Relaxed structures: P-4m2 Ga2AsP(100) [zincblende (110)] on I4/mmm Ca4Sb2O(001)

5 cells of Ga2AsP(100) on 5 of Ca4Sb2O(001), with [01-1] along [1-10]; the film is strained by +4.8% and −4.0% in the plane and −0.3% along its normal. The learned potential PET-MAD placed the film on the substrate, for up to three pairs of terminations. DFT then relaxed up to 6 Å on each side of the interface, with the rest of the substrate held and the rest of the film rigid, and the same atoms of each slab alone.

The interface (30 As, 60 Ca, 60 Ga, 15 O, 30 P and 30 Sb atoms), relaxed in r2SCAN+rVV10:
225
Lattice="4.679 4.679 0 -14.0369 9.358 0 0 0 60.48" pbc="T T F"
Ca 0 0 7.417
Ca -4.679 4.679 7.417
Ca 0 4.679 7.417
Ca -9.358 9.358 7.417
Ca -4.679 9.357 7.417
Sb -2.343 2.341 7.653
Sb 2.336 2.341 7.653
Sb -7.022 7.02 7.653
Sb -2.343 7.02 7.653
Sb -7.022 11.699 7.653
Ca 0.001 2.338 9.943
O -4.679 4.677 9.886
Ca -2.341 4.676 9.942
O 0 4.677 9.886
Ca 2.338 4.676 9.942
O 4.679 4.677 9.886
Ca -9.356 7.017 9.943
Ca -4.678 7.017 9.943
Ca 0.001 7.017 9.943
Ca -11.699 9.355 9.942
O -9.358 9.356 9.886
Ca -7.02 9.355 9.942
O -4.679 9.356 9.886
Ca -2.341 9.355 9.942
Ca -9.357 11.696 9.943
Sb -2.34 2.34 12.21
Sb 2.339 2.339 12.21
Sb -7.018 7.019 12.21
Sb -2.34 7.019 12.21
Sb -7.019 11.697 12.21
Ca 0 0 12.632
Ca -4.679 4.679 12.632
Ca 0 4.679 12.632
Ca -9.358 9.358 12.632
Ca -4.679 9.358 12.632
Ca -2.34 2.34 15.386
Ca 2.339 2.339 15.386
Ca -7.018 7.019 15.386
Ca -2.34 7.019 15.386
Ca -7.019 11.697 15.386
Sb 0 0 15.808
Sb -4.679 4.679 15.808
Sb 0 4.679 15.808
Sb -9.358 9.358 15.808
Sb -4.679 9.358 15.808
O -2.34 2.34 18.072
Ca 0 2.34 18.072
O 2.339 2.339 18.072
Ca -7.018 4.679 18.072
Ca -2.34 4.679 18.072
Ca 2.339 4.679 18.072
Ca -9.358 7.019 18.072
O -7.018 7.019 18.072
Ca -4.679 7.019 18.072
O -2.34 7.019 18.072
Ca 0 7.019 18.072
Ca -11.697 9.358 18.072
Ca -7.019 9.358 18.072
Ca -9.358 11.697 18.072
O -7.019 11.697 18.072
Sb 0 0 20.336
Sb -4.679 4.679 20.336
Sb 0 4.679 20.336
Sb -9.358 9.358 20.336
Sb -4.679 9.358 20.336
Ca -2.34 2.34 20.759
Ca 2.339 2.339 20.759
Ca -7.018 7.019 20.759
Ca -2.34 7.019 20.759
Ca -7.019 11.697 20.759
Ca 0 0 23.513
Ca -4.679 4.679 23.513
Ca 0 4.679 23.513
Ca -9.358 9.358 23.513
Ca -4.679 9.358 23.513
Sb -2.34 2.34 23.935
Sb 2.34 2.339 23.935
Sb -7.018 7.019 23.935
Sb -2.34 7.019 23.935
Sb -7.019 11.697 23.935
O -4.732 9.317 25.866
O 0.056 4.72 26.148
Ca -4.679 7.021 26.105
Ca 0.023 7.057 26.146
Ca -2.392 9.326 26.094
Ca 0.014 2.417 26.244
O -4.681 4.702 26.155
Ca -2.304 4.734 26.163
Ca 2.368 4.75 26.241
Ca -9.402 6.922 26.167
O -9.374 9.316 26.237
Ca -7.027 9.272 26.165
Ca -11.682 9.354 26.237
Ca -9.34 11.691 26.268
O -13.993 9.392 26.352
Sb -2.381 7.114 28.299
Sb -2.307 2.521 28.439
Sb -7.161 6.811 28.392
Sb -6.961 11.443 28.48
Sb -11.564 11.701 28.638
Ca -4.691 4.723 28.664
Ca -9.345 9.249 28.842
Ca -0.047 0.201 28.886
Ca -0.005 4.989 28.964
Ca -4.726 8.966 29.291
Ga -7.494 6.325 31.206
Ga -6.761 11.656 31.227
P 1.882 4.787 31.333
Ga -10.659 12.312 31.326
P -1.599 5.75 31.418
P -5.233 6.86 31.354
P -9.258 7.869 31.369
P -8.468 13.263 31.363
Ga -3.743 5.185 31.924
Ga -0.159 4.069 32.059
As -3.099 9.187 33.089
As -6.895 10.006 33.161
Ga 2.064 6.054 33.312
Ga -1.631 7.199 33.306
As -10.727 10.822 33.267
As -4.087 3.365 33.386
Ga -5.258 8.149 33.355
Ga -9.074 9 33.373
Ga -12.86 9.733 33.358
As -0.409 2.25 33.479
Ga -7.66 5.81 35.205
Ga -6.728 11.372 35.211
Ga -10.532 12.299 35.221
Ga -0.25 3.924 35.298
P 1.918 4.771 35.295
Ga -3.944 4.902 35.311
P -1.795 5.793 35.256
P -5.505 6.73 35.26
P -9.257 7.62 35.283
P -8.354 13.153 35.32
As -0.373 2.465 37.214
As -4.116 3.401 37.214
Ga 2.135 6.158 37.214
Ga -1.608 7.094 37.214
Ga -5.352 8.03 37.214
Ga -9.095 8.965 37.214
As -3.18 9.015 37.214
Ga -12.838 9.901 37.214
As -6.923 9.951 37.214
As -10.667 10.887 37.214
Ga -0.204 3.918 39.164
P 1.951 4.806 39.164
Ga -3.947 4.854 39.164
P -1.792 5.742 39.164
Ga -7.691 5.79 39.164
P -5.535 6.678 39.164
P -9.278 7.614 39.164
Ga -6.755 11.404 39.164
Ga -10.498 12.34 39.164
P -8.342 13.228 39.164
As -0.373 2.465 41.114
As -4.116 3.401 41.114
Ga 2.135 6.158 41.113
Ga -1.608 7.094 41.113
Ga -5.352 8.03 41.113
Ga -9.095 8.965 41.113
As -3.18 9.015 41.114
Ga -12.838 9.901 41.113
As -6.923 9.951 41.114
As -10.667 10.887 41.114
Ga -0.204 3.918 43.064
P 1.951 4.806 43.063
Ga -3.947 4.854 43.064
P -1.792 5.742 43.063
Ga -7.691 5.79 43.064
P -5.535 6.678 43.063
P -9.278 7.614 43.063
Ga -6.755 11.404 43.064
Ga -10.498 12.34 43.064
P -8.342 13.228 43.063
As -0.373 2.465 45.014
As -4.116 3.401 45.014
Ga 2.135 6.158 45.013
Ga -1.608 7.094 45.013
Ga -5.352 8.03 45.013
Ga -9.095 8.965 45.013
As -3.18 9.015 45.014
Ga -12.838 9.901 45.013
As -6.923 9.951 45.014
As -10.667 10.887 45.014
Ga -0.204 3.918 46.964
P 1.951 4.806 46.963
Ga -3.947 4.854 46.964
P -1.792 5.742 46.963
Ga -7.691 5.79 46.964
P -5.535 6.678 46.963
P -9.278 7.614 46.963
Ga -6.755 11.404 46.964
Ga -10.498 12.34 46.964
P -8.342 13.228 46.963
As -0.365 2.5 48.938
As -4.108 3.435 48.938
Ga 2.138 6.185 48.884
Ga -1.606 7.121 48.884
Ga -5.349 8.056 48.884
Ga -9.092 8.992 48.884
As -3.172 9.05 48.938
Ga -12.835 9.928 48.884
As -6.915 9.986 48.938
As -10.659 10.922 48.938
P 1.965 4.805 50.826
P -1.778 5.741 50.826
P -5.521 6.677 50.826
P -9.265 7.612 50.826
P -8.329 13.227 50.826
Ga -0.185 3.909 50.973
Ga -3.929 4.844 50.973
Ga -7.672 5.78 50.973
Ga -6.736 11.395 50.973
Ga -10.479 12.331 50.973
Ga -2.459 1.898 52.333
Ga -1.523 7.513 52.333
Ga -5.266 8.448 52.333
Ga -9.009 9.384 52.333
Ga -12.753 10.32 52.333
As -0.314 2.608 53.078
As -4.057 3.544 53.078
As -3.121 9.158 53.078
As -6.864 10.094 53.078
As -10.608 11.03 53.078

The strained slab of P-4m2 Ga2AsP(100) [zincblende (110)] alone (30 As, 60 Ga and 30 P atoms), relaxed in r2SCAN+rVV10:
120
Lattice="4.679 4.679 0 -14.0369 9.358 0 0 0 35.84" pbc="T T F"
P 2.006 4.946 6.992
P -1.738 5.884 6.991
P -5.479 6.82 6.99
P -9.221 7.756 6.991
P -12.964 8.69 6.992
Ga -0.129 4.287 7.545
Ga -3.872 5.223 7.545
Ga -7.612 6.159 7.545
Ga -6.676 11.773 7.545
Ga -10.42 12.709 7.545
Ga 2.135 6.141 9.043
Ga -1.608 7.077 9.042
Ga -5.351 8.013 9.042
Ga -9.093 8.949 9.042
Ga -12.837 9.885 9.042
As -0.366 2.446 9.078
As -4.109 3.382 9.078
As -3.172 8.997 9.078
As -6.915 9.933 9.078
As -10.659 10.869 9.078
Ga -0.209 3.923 11.043
P 1.952 4.818 11.033
Ga -3.952 4.859 11.043
Ga -7.695 5.795 11.043
P -1.791 5.754 11.033
P -5.534 6.69 11.033
P -9.277 7.626 11.033
Ga -6.759 11.41 11.043
Ga -10.502 12.345 11.043
P -8.341 13.24 11.033
As -0.373 2.464 12.986
As -4.116 3.399 12.986
Ga 2.135 6.157 12.985
Ga -1.608 7.093 12.985
Ga -5.351 8.028 12.985
Ga -9.095 8.964 12.985
As -3.18 9.014 12.986
Ga -12.838 9.9 12.985
As -6.923 9.95 12.986
As -10.666 10.886 12.986
Ga -0.204 3.917 14.936
P 1.952 4.805 14.935
Ga -3.947 4.853 14.936
P -1.792 5.741 14.935
Ga -7.69 5.788 14.936
P -5.535 6.677 14.935
P -9.278 7.612 14.935
Ga -6.755 11.403 14.936
Ga -10.498 12.339 14.936
P -8.342 13.227 14.935
As -0.373 2.464 16.886
As -4.116 3.399 16.886
Ga 2.135 6.157 16.885
Ga -1.608 7.093 16.885
Ga -5.351 8.028 16.885
Ga -9.095 8.964 16.885
As -3.18 9.014 16.886
Ga -12.838 9.9 16.885
As -6.923 9.95 16.886
As -10.666 10.886 16.886
Ga -0.204 3.917 18.836
P 1.952 4.805 18.835
Ga -3.947 4.853 18.836
P -1.792 5.741 18.835
Ga -7.69 5.788 18.836
P -5.535 6.677 18.835
P -9.278 7.612 18.835
Ga -6.755 11.403 18.836
Ga -10.498 12.339 18.836
P -8.342 13.227 18.835
As -0.373 2.464 20.786
As -4.116 3.399 20.786
Ga 2.135 6.157 20.785
Ga -1.608 7.093 20.785
Ga -5.351 8.028 20.785
Ga -9.095 8.964 20.785
As -3.18 9.014 20.786
Ga -12.838 9.9 20.785
As -6.923 9.95 20.786
As -10.666 10.886 20.786
Ga -0.204 3.917 22.736
P 1.952 4.805 22.735
Ga -3.947 4.853 22.736
P -1.792 5.741 22.735
Ga -7.69 5.788 22.736
P -5.535 6.677 22.735
P -9.278 7.612 22.735
Ga -6.755 11.403 22.736
Ga -10.498 12.339 22.736
P -8.342 13.227 22.735
As -0.365 2.498 24.71
As -4.108 3.434 24.71
Ga 2.138 6.184 24.655
Ga -1.605 7.12 24.655
Ga -5.349 8.055 24.655
Ga -9.092 8.991 24.655
As -3.172 9.049 24.71
Ga -12.835 9.927 24.655
As -6.915 9.985 24.71
As -10.659 10.921 24.71
P 1.965 4.804 26.598
P -1.778 5.74 26.598
P -5.521 6.676 26.598
P -9.264 7.611 26.598
P -8.329 13.226 26.598
Ga -0.185 3.908 26.745
Ga -3.928 4.843 26.745
Ga -7.671 5.779 26.745
Ga -6.736 11.394 26.745
Ga -10.479 12.33 26.745
Ga -2.459 1.897 28.105
Ga -1.523 7.511 28.105
Ga -5.266 8.447 28.105
Ga -9.009 9.383 28.105
Ga -12.752 10.319 28.105
As -0.314 2.607 28.849
As -4.057 3.542 28.849
As -3.121 9.157 28.849
As -6.864 10.093 28.849
As -10.607 11.029 28.849

The interface (30 As, 60 Ca, 60 Ga, 15 O, 30 P and 30 Sb atoms), relaxed in r2SCAN+rVV10:
225
Lattice="4.679 4.679 0 -14.0369 9.358 0 0 0 60.48" pbc="T T F"
Ca 0 0 7.37
Ca -4.679 4.679 7.37
Ca 0 4.679 7.37
Ca -9.358 9.358 7.37
Ca -4.679 9.357 7.37
Sb -2.343 2.341 7.606
Sb 2.336 2.341 7.606
Sb -7.022 7.02 7.606
Sb -2.343 7.02 7.606
Sb -7.022 11.699 7.606
O -4.679 4.677 9.839
O 0 4.677 9.839
O 4.679 4.677 9.839
O -9.358 9.356 9.839
O -4.679 9.356 9.839
Ca 0.001 2.338 9.896
Ca -2.341 4.676 9.895
Ca 2.338 4.676 9.895
Ca -9.356 7.017 9.896
Ca -4.678 7.017 9.896
Ca 0.001 7.017 9.896
Ca -11.699 9.355 9.895
Ca -7.02 9.355 9.895
Ca -2.341 9.355 9.895
Ca -9.357 11.696 9.896
Sb -2.34 2.34 12.163
Sb 2.339 2.339 12.163
Sb -7.018 7.019 12.163
Sb -2.34 7.019 12.163
Sb -7.019 11.697 12.163
Ca 0 0 12.585
Ca -4.679 4.679 12.585
Ca 0 4.679 12.585
Ca -9.358 9.358 12.585
Ca -4.679 9.358 12.585
Ca -2.34 2.34 15.339
Ca 2.339 2.339 15.339
Ca -7.018 7.019 15.339
Ca -2.34 7.019 15.339
Ca -7.019 11.697 15.339
Sb 0 0 15.761
Sb -4.679 4.679 15.761
Sb 0 4.679 15.761
Sb -9.358 9.358 15.761
Sb -4.679 9.358 15.761
O -2.34 2.34 18.025
Ca 0 2.34 18.025
O 2.339 2.339 18.025
Ca -7.018 4.679 18.025
Ca -2.34 4.679 18.025
Ca 2.339 4.679 18.025
Ca -9.358 7.019 18.025
O -7.018 7.019 18.025
Ca -4.679 7.019 18.025
O -2.34 7.019 18.025
Ca 0 7.019 18.025
Ca -11.697 9.358 18.025
Ca -7.019 9.358 18.025
Ca -9.358 11.697 18.025
O -7.019 11.697 18.025
Sb 0 0 20.289
Sb -4.679 4.679 20.289
Sb 0 4.679 20.289
Sb -9.358 9.358 20.289
Sb -4.679 9.358 20.289
Ca -2.34 2.34 20.711
Ca 2.339 2.339 20.711
Ca -7.018 7.019 20.711
Ca -2.34 7.019 20.711
Ca -7.019 11.697 20.711
Ca 0 0 23.465
Ca -4.679 4.679 23.465
Ca 0 4.679 23.465
Ca -9.358 9.358 23.465
Ca -4.679 9.358 23.465
Sb -2.34 2.34 23.887
Sb 2.34 2.339 23.887
Sb -7.018 7.019 23.887
Sb -2.34 7.019 23.887
Sb -7.019 11.697 23.887
O -4.72 4.641 26.035
Ca 0.017 2.348 26.071
Ca -2.368 4.627 26.073
O -0.014 4.676 26.08
Ca 2.354 4.695 26.076
Ca -0.005 6.988 26.078
O -14.007 9.38 26.117
Ca -4.696 6.965 26.198
Ca -9.36 7.052 26.223
Ca -2.34 9.315 26.183
Ca -11.669 9.397 26.155
O -9.318 9.373 26.194
Ca -7.012 9.398 26.204
Ca -9.335 11.734 26.157
O -4.668 9.346 26.305
Sb -2.36 2.329 28.233
Sb 2.325 2.476 28.341
Sb -2.381 6.801 28.439
Sb -6.987 11.789 28.455
Ca -0.001 4.622 28.635
Sb -6.902 6.858 28.613
Ca -0.006 0.134 28.725
Ca -4.716 9.4 28.801
Ca -4.609 4.446 28.903
Ca -9.432 9.563 28.919
As -0.046 7.305 31.345
As -0.93 1.607 31.362
Ga -2.329 6.528 31.399
Ga -6.207 7.217 31.423
As -4.005 8.262 31.4
As -7.741 9.105 31.374
As -11.361 9.95 31.403
Ga 1.554 5.629 31.987
Ga -9.826 8.259 32.132
Ga -13.478 9.3 32.225
P -2.533 4.901 33.3
Ga -0.967 3.069 33.392
Ga -4.683 3.952 33.407
P -6.318 5.732 33.359
Ga -11.273 11.392 33.406
P 1.218 3.893 33.503
Ga -3.775 9.45 33.469
Ga -7.558 10.371 33.451
P -5.389 11.223 33.616
P -9.103 12.2 33.618
As -1.134 1.583 35.379
Ga -2.353 6.136 35.37
Ga -6.113 7.041 35.367
As -0.188 7.177 35.39
As -3.933 8.036 35.436
As -7.687 8.964 35.437
As -11.439 9.963 35.411
Ga 1.37 5.261 35.469
Ga -9.882 8.025 35.47
Ga -8.945 13.672 35.488
Ga -0.973 2.968 37.373
Ga -4.716 3.904 37.373
P 1.182 3.857 37.373
P -2.561 4.792 37.373
P -6.304 5.728 37.373
Ga -3.78 9.519 37.373
Ga -7.524 10.455 37.373
P -5.368 11.343 37.373
Ga -11.267 11.39 37.373
P -9.111 12.279 37.373
As -1.142 1.515 39.323
Ga 1.366 5.208 39.322
Ga -2.377 6.144 39.322
Ga -6.12 7.08 39.322
As -0.206 7.13 39.323
Ga -9.864 8.016 39.322
As -3.949 8.066 39.323
As -7.692 9.001 39.323
As -11.435 9.937 39.323
Ga -8.928 13.631 39.322
Ga -0.973 2.968 41.273
Ga -4.716 3.904 41.273
P 1.182 3.857 41.272
P -2.561 4.792 41.272
P -6.304 5.728 41.272
Ga -3.78 9.519 41.273
Ga -7.524 10.455 41.273
P -5.368 11.343 41.272
Ga -11.267 11.39 41.273
P -9.111 12.279 41.272
As -1.142 1.515 43.223
Ga 1.366 5.208 43.222
Ga -2.377 6.144 43.222
Ga -6.12 7.08 43.222
As -0.206 7.13 43.223
Ga -9.864 8.016 43.222
As -3.949 8.066 43.223
As -7.692 9.001 43.223
As -11.435 9.937 43.223
Ga -8.928 13.631 43.222
Ga -0.973 2.968 45.173
Ga -4.716 3.904 45.173
P 1.182 3.857 45.172
P -2.561 4.792 45.172
P -6.304 5.728 45.172
Ga -3.78 9.519 45.173
Ga -7.524 10.455 45.173
P -5.368 11.343 45.172
Ga -11.267 11.39 45.173
P -9.111 12.279 45.172
As -1.142 1.515 47.123
Ga 1.366 5.208 47.122
Ga -2.377 6.144 47.122
Ga -6.12 7.08 47.122
As -0.206 7.13 47.123
Ga -9.864 8.016 47.122
As -3.949 8.066 47.123
As -7.692 9.001 47.123
As -11.435 9.937 47.123
Ga -8.928 13.631 47.122
Ga -0.971 2.972 49.063
Ga -4.714 3.908 49.063
P 1.188 3.87 49.073
P -2.555 4.806 49.073
P -6.298 5.742 49.073
Ga -3.778 9.523 49.063
Ga -7.521 10.459 49.063
Ga -11.264 11.394 49.063
P -5.362 11.357 49.073
P -9.105 12.292 49.073
As -1.134 1.506 51.027
As -0.198 7.121 51.027
As -3.942 8.057 51.027
As -7.685 8.992 51.027
As -11.428 9.928 51.027
Ga 1.375 5.202 51.065
Ga -2.369 6.138 51.065
Ga -6.112 7.074 51.065
Ga -9.855 8.009 51.065
Ga -8.919 13.624 51.065
Ga -0.904 3.342 52.567
Ga -4.647 4.278 52.567
Ga -3.712 9.893 52.567
Ga -7.455 10.829 52.567
Ga -11.198 11.764 52.567
P 1.233 4.005 53.116
P -2.51 4.94 53.116
P -6.254 5.876 53.116
P -9.997 6.812 53.116
P -9.061 12.427 53.116

The strained slab of P-4m2 Ga2AsP(100) [zincblende (110)] alone (30 As, 60 Ga and 30 P atoms), relaxed in r2SCAN+rVV10:
120
Lattice="4.679 4.679 0 -14.0369 9.358 0 0 0 35.84" pbc="T T F"
As -1.078 1.647 6.992
As -0.143 7.261 6.992
As -3.887 8.197 6.992
As -7.63 9.133 6.992
As -11.372 10.069 6.991
Ga 1.459 5.618 7.742
Ga -2.286 6.554 7.742
Ga -6.029 7.49 7.742
Ga -9.772 8.426 7.742
Ga -13.514 9.361 7.741
Ga -0.969 2.952 9.095
Ga -4.713 3.888 9.096
Ga -3.777 9.503 9.096
Ga -7.52 10.438 9.096
Ga -11.263 11.374 9.095
P 1.191 3.844 9.235
P -2.552 4.78 9.235
P -6.296 5.715 9.235
P -5.36 11.33 9.235
P -9.103 12.266 9.235
As -1.131 1.537 11.124
As -0.196 7.152 11.124
As -3.939 8.088 11.124
As -7.682 9.024 11.124
As -11.425 9.96 11.124
Ga 1.367 5.22 11.185
Ga -2.377 6.156 11.185
Ga -6.12 7.092 11.185
Ga -9.863 8.027 11.185
Ga -8.927 13.642 11.185
Ga -0.971 2.961 13.105
P 1.184 3.85 13.104
Ga -4.715 3.897 13.105
P -2.559 4.785 13.104
P -6.302 5.721 13.104
Ga -3.779 9.512 13.105
Ga -7.522 10.448 13.105
P -5.367 11.336 13.104
Ga -11.265 11.383 13.105
P -9.11 12.272 13.104
As -1.14 1.508 15.055
Ga 1.367 5.201 15.054
Ga -2.376 6.137 15.054
Ga -6.119 7.073 15.054
As -0.204 7.123 15.055
Ga -9.862 8.009 15.054
As -3.948 8.059 15.055
As -7.691 8.994 15.055
As -11.434 9.93 15.055
Ga -8.926 13.624 15.054
Ga -0.971 2.961 17.005
P 1.184 3.85 17.004
Ga -4.715 3.897 17.005
P -2.559 4.785 17.004
P -6.302 5.721 17.004
Ga -3.779 9.512 17.005
Ga -7.522 10.448 17.005
P -5.367 11.336 17.004
Ga -11.265 11.383 17.005
P -9.11 12.272 17.004
As -1.14 1.508 18.955
Ga 1.367 5.201 18.954
Ga -2.376 6.137 18.954
Ga -6.119 7.073 18.954
As -0.204 7.123 18.955
Ga -9.862 8.009 18.954
As -3.948 8.059 18.955
As -7.691 8.994 18.955
As -11.434 9.93 18.955
Ga -8.926 13.624 18.954
Ga -0.971 2.961 20.905
P 1.184 3.85 20.904
Ga -4.715 3.897 20.905
P -2.559 4.785 20.904
P -6.302 5.721 20.904
Ga -3.779 9.512 20.905
Ga -7.522 10.448 20.905
P -5.367 11.336 20.904
Ga -11.265 11.383 20.905
P -9.11 12.272 20.904
As -1.14 1.508 22.855
Ga 1.367 5.201 22.854
Ga -2.376 6.137 22.854
Ga -6.119 7.073 22.854
As -0.204 7.123 22.855
Ga -9.862 8.009 22.854
As -3.948 8.059 22.855
As -7.691 8.994 22.855
As -11.434 9.93 22.855
Ga -8.926 13.624 22.854
Ga -0.969 2.965 24.795
Ga -4.712 3.901 24.795
P 1.19 3.863 24.804
P -2.553 4.799 24.804
P -6.296 5.735 24.804
Ga -3.776 9.516 24.795
Ga -7.519 10.452 24.795
P -5.361 11.35 24.804
Ga -11.263 11.387 24.795
P -9.104 12.285 24.804
As -1.133 1.499 26.759
Ga 1.376 5.195 26.797
Ga -2.367 6.131 26.797
Ga -6.11 7.067 26.797
As -0.197 7.114 26.759
Ga -9.853 8.002 26.797
As -3.94 8.05 26.759
As -7.683 8.985 26.759
As -11.426 9.921 26.759
Ga -8.918 13.617 26.797
Ga -0.903 3.335 28.299
Ga -4.646 4.271 28.299
Ga -3.71 9.886 28.299
Ga -7.453 10.822 28.299
Ga -11.196 11.758 28.299
P 1.234 3.998 28.848
P -2.509 4.933 28.848
P -6.252 5.869 28.848
P -9.995 6.805 28.848
P -9.059 12.42 28.848
